Relaxed surfaces of CsTa6Te12 (P-1)

Miller indices refer to the conventional cell with roughly a = 7.3 Å, b = 9.7 Å, c = 9.6 Å, alpha = 98.5°, beta = 79.3°, gamma = 79.3°. A slab's termination, or an adsorbate's site, needn't be the most stable one. Unless it was free, the lattice is the bulk crystal's, which may come from another functional.

A (001) slab (4 Cs, 24 Ta and 48 Te atoms), relaxed in r2SCAN+rVV10:
76
Lattice="9.7369 0 0 2.7044 14.2608 0 0 0 34.8722" pbc="T T F"
Cs 4.215 1.08 8.208
Te 7.748 0.42 10.75
Te 1.367 1.603 10.756
Te 8.413 3.936 10.766
Te 2.028 5.093 10.828
Te 9.097 7.472 10.793
Te 9.8 11.133 10.773
Te 3.422 12.372 10.811
Te 2.65 8.748 10.977
Te 4.944 2.798 11.329
Te 5.58 6.344 11.321
Te 6.252 9.899 11.292
Te 6.975 13.453 11.322
Ta 7.451 2.288 12.74
Ta 8.074 5.803 12.726
Ta 8.784 9.443 12.661
Ta 9.482 13.056 12.723
Ta 0.051 0.168 12.789
Ta 3.042 1.291 12.835
Ta 0.665 3.393 12.795
Ta 1.357 6.897 12.802
Ta 2.114 10.971 12.793
Ta 3.717 4.818 12.878
Ta 4.422 8.407 12.901
Ta 5.101 12.003 12.857
Te 5.542 0.836 14.243
Te 6.943 7.953 14.229
Te 7.605 11.489 14.222
Te 6.212 4.34 14.263
Te 10.535 9.109 14.612
Te 9.096 1.975 14.84
Te 2.724 3.16 14.818
Te 9.785 5.467 14.764
Te 3.41 6.731 14.824
Te 4.095 10.353 14.805
Te 11.175 12.753 14.781
Te 4.783 13.905 14.805
Cs 6.915 6.102 17.438
Cs 8.307 13.205 17.435
Te 3.422 3.071 20.032
Te 11.812 12.576 20.048
Te 9.794 1.886 20.054
Te 10.44 5.402 20.067
Te 4.048 6.554 20.091
Te 11.127 8.954 20.067
Te 5.437 13.84 20.108
Te 4.687 10.198 20.26
Te 6.306 0.706 20.609
Te 6.976 4.21 20.629
Te 7.618 7.819 20.65
Te 8.279 11.354 20.643
Ta 8.801 0.229 21.995
Ta 9.476 3.756 22.037
Ta 10.121 7.304 22.015
Ta 10.8 10.9 21.971
Ta 2.116 1.653 22.077
Ta 5.067 2.758 22.132
Ta 2.73 4.878 22.083
Ta 5.741 6.251 22.149
Ta 3.371 8.336 22.079
Ta 4.129 12.41 22.07
Ta 7.149 13.504 22.147
Ta 6.438 9.864 22.211
Te 7.574 2.248 23.543
Te 8.248 5.854 23.551
Te 8.971 9.408 23.58
Te 9.643 12.963 23.551
Te 2.835 10.559 23.896
Te 3.458 14.214 24.044
Te 4.105 1.11 24.107
Te 1.414 3.443 24.116
Te 4.77 4.626 24.122
Te 2.063 6.935 24.061
Te 5.422 8.174 24.099
Te 6.126 11.835 24.079
Cs 8.303 3.966 26.664

A (001) slab with Ta6Te12 beyond the crystal's formula (1 Cs, 12 Ta and 24 Te atoms), relaxed in r2SCAN+rVV10:
37
Lattice="7.2575 0 0 -1.8141 9.5664 0 0 0 29.716" pbc="T T F"
Te 1.801 7.519 8.218
Te 5.438 7.521 8.22
Te 1.805 0.989 8.307
Te 5.434 0.995 8.292
Te -0.009 4.283 8.772
Te 3.619 4.281 8.761
Ta -0.007 6.85 10.165
Ta 3.619 6.861 10.154
Ta 3.634 0.003 10.257
Ta 7.234 0.007 10.26
Ta 1.808 2.741 10.309
Ta 5.431 2.738 10.306
Te 1.825 5.298 11.672
Te 5.415 5.297 11.667
Te -0.009 8.588 12.199
Te 3.619 8.566 12.214
Te -0.011 2.082 12.262
Te 3.621 2.074 12.261
Cs -0.016 5.679 14.858
Te -0.024 2.771 17.517
Te 3.605 2.792 17.502
Te -0.022 9.277 17.454
Te 3.603 9.285 17.455
Te 1.81 6.062 18.049
Te 5.399 6.061 18.044
Ta 1.794 8.621 19.41
Ta 5.417 8.618 19.407
Ta 1.805 1.785 19.456
Ta 5.405 1.789 19.459
Ta -0.025 4.509 19.551
Ta 3.606 4.498 19.562
Te -0.023 7.076 20.944
Te 3.606 7.077 20.955
Te -0.023 0.803 21.409
Te 3.604 0.798 21.424
Te 1.786 3.838 21.496
Te 5.424 3.839 21.498

A (001) slab with Cs beyond the crystal's formula (2 Cs, 6 Ta and 12 Te atoms), relaxed in r2SCAN+rVV10:
20
Lattice="7.2575 0 0 -1.8141 9.5664 0 0 0 25.6261" pbc="T T F"
Cs 5.464 3.819 8.344
Te 1.804 7.523 10.776
Te 5.454 7.509 10.776
Te 1.813 1.016 10.866
Te 5.443 0.988 10.861
Te 0.031 4.294 11.377
Te 3.598 4.291 11.358
Ta 0.006 6.848 12.731
Ta 3.624 6.859 12.707
Ta 0 0 12.813
Ta 3.629 0 12.813
Ta 1.82 2.707 12.92
Ta 5.438 2.718 12.895
Te 5.412 5.272 14.249
Te 1.845 5.276 14.268
Te 3.64 2.044 14.85
Te 0 8.578 14.765
Te 3.63 8.551 14.76
Te -0.01 2.058 14.85
Cs -0.021 5.748 17.282
